Relaxed point defects in GeCd2S4 (I-4)

Each is one defect in a periodic cell, named by the atoms that it adds and removes. Nearby atoms may have rearranged, and its site needn't be the most stable one. Unless it was free, the lattice is the bulk crystal's, which may come from another functional.

One S vacancy (Cd16Ge8S31), relaxed in r2SCAN:
55
Lattice="-10.9903 0 0 0 -10.9903 0 -5.4951 -5.4951 11.1012" pbc="T T T"
Ge -5.518 -10.969 0.03
Cd -2.669 -8.31 0.048
Ge -5.387 -5.469 0.028
Ge -0.024 -5.463 0.033
Cd -2.66 -2.633 0.011
Ge -10.617 -10.961 0.365
S -4.405 -9.629 1.412
S -1.038 -6.866 1.44
S -6.518 -6.815 1.439
S -9.852 -4.121 1.368
S -4.321 -4.081 1.383
S -6.669 -1.303 1.407
S -1.048 -1.384 1.496
Cd -8.601 -10.903 2.442
Cd -2.762 -11.043 2.768
Cd -8.269 -5.498 2.787
Cd -2.729 -5.498 2.788
S -7.092 -9.436 4.015
S -9.64 -12.618 4.128
S -9.663 -7.15 4.125
S -4.128 -7.144 4.139
S -6.905 -3.839 4.142
S -4.141 -12.651 4.179
S -12.414 -9.364 4.161
S -12.407 -3.842 4.205
Cd -5.605 -10.971 5.449
Ge -8.271 -13.719 5.517
Ge -8.302 -8.28 5.493
Ge -2.792 -8.26 5.543
Cd -11.029 -5.513 5.55
Cd -5.519 -5.491 5.527
Ge -2.795 -13.746 5.584
Cd -11.028 -11.01 5.55
S -7.153 -12.401 6.929
S -9.363 -9.627 6.928
S -3.94 -9.617 6.885
S -12.672 -6.913 6.941
S -7.162 -6.935 6.866
S -9.335 -4.134 6.908
S -12.666 -12.388 6.972
S -3.874 -4.141 6.963
Cd -10.94 -13.741 8.282
Cd -10.972 -8.227 8.313
Cd -5.578 -13.838 8.355
Cd -5.509 -8.208 8.361
S -12.37 -15.358 9.708
S -15.217 -12.074 9.682
S -12.265 -9.948 9.702
S -6.878 -9.878 9.731
S -9.653 -6.551 9.724
S -9.576 -12.156 9.765
S -15.104 -6.656 9.777
S -6.614 -15.434 10.007
Cd -13.438 -13.379 10.799
Cd -13.666 -8.29 11.03

One S vacancy (Cd16Ge8S31, charge +1, atomic moments summing to 0.6 μB), relaxed in r2SCAN:
55
Lattice="-10.9903 0 0 0 -10.9903 0 -5.4951 -5.4951 11.1012" pbc="T T T"
Ge -5.514 -10.957 0.008
Cd -2.78 -8.235 0.008
Ge -0.056 -5.493 0.01
Ge -5.446 -5.429 0.041
S -6.64 -1.401 1.306
S -4.436 -9.618 1.413
S -1.056 -6.93 1.397
S -6.547 -6.801 1.441
S -9.918 -4.137 1.367
S -4.333 -4.1 1.424
S -1.08 -1.331 1.406
Cd -2.774 -11.009 2.772
Cd -8.285 -5.477 2.783
Cd -2.694 -5.523 2.78
Cd -7.869 -11.269 3.132
S -9.616 -7.179 4.129
S -9.636 -12.66 4.169
S -4.126 -12.644 4.181
S -12.388 -9.362 4.156
S -6.834 -9.3 4.187
S -4.09 -7.149 4.157
S -12.372 -3.837 4.175
S -6.908 -3.847 4.176
Cd -10.996 -5.523 5.523
Cd -5.484 -5.505 5.534
Cd -11.015 -10.982 5.568
Cd -5.44 -10.984 5.614
Ge -13.731 -8.247 5.556
Ge -8.266 -8.238 5.56
Ge -8.275 -2.784 5.578
Ge -2.76 -2.762 5.564
S -7.176 -12.375 6.924
S -9.332 -9.623 6.945
S -12.637 -6.878 6.934
S -7.161 -6.871 6.925
S -12.65 -12.388 6.954
S -3.804 -9.606 6.981
S -9.345 -4.163 6.959
S -3.84 -4.139 6.954
Cd -10.968 -13.75 8.295
Cd -5.56 -13.806 8.272
Cd -5.543 -8.277 8.293
Cd -10.993 -8.245 8.309
S -15.192 -6.586 9.648
S -12.402 -15.367 9.715
S -6.954 -15.385 9.678
S -15.238 -12.081 9.652
S -9.651 -12.083 9.733
S -12.332 -9.891 9.733
S -6.906 -9.888 9.721
S -9.667 -6.564 9.712
Cd -13.428 -13.341 10.764
Cd -13.834 -8.244 11.002
Ge -5.534 -16.438 11.062
Cd -8.238 -8.182 11.1
